Relaxed point defects in Ni2GaSi3 (P-4m2)

Each is one defect in a periodic cell, named by the atoms that it adds and removes. Nearby atoms may have rearranged, and its site needn't be the most stable one. Unless it was free, the lattice is the bulk crystal's, which may come from another functional.

One interstitial H atom (Ga2HNi4Si6), relaxed in r2SCAN with the lattice free:
13
Lattice="-3.8375 -3.7834 -0.0055 -3.8377 3.7831 0.0056 -0.0001 3.7762 -5.705" pbc="T T T"
Si -5.72 1.949 -5.457
Ni -3.808 1.874 -4.209
Ni -3.794 5.658 -4.204
Si -1.882 1.945 -3.063
Si -3.81 -0.014 -2.842
Si -5.72 1.9 -2.823
Si -3.792 3.769 -2.837
Ni -5.72 0.026 -1.5
Ni -1.882 0.008 -1.504
H -1.882 1.601 -1.405
Ga -7.636 -0.003 -0.015
Ga -3.804 -0.003 -0.015
Si -5.72 1.901 -0.028
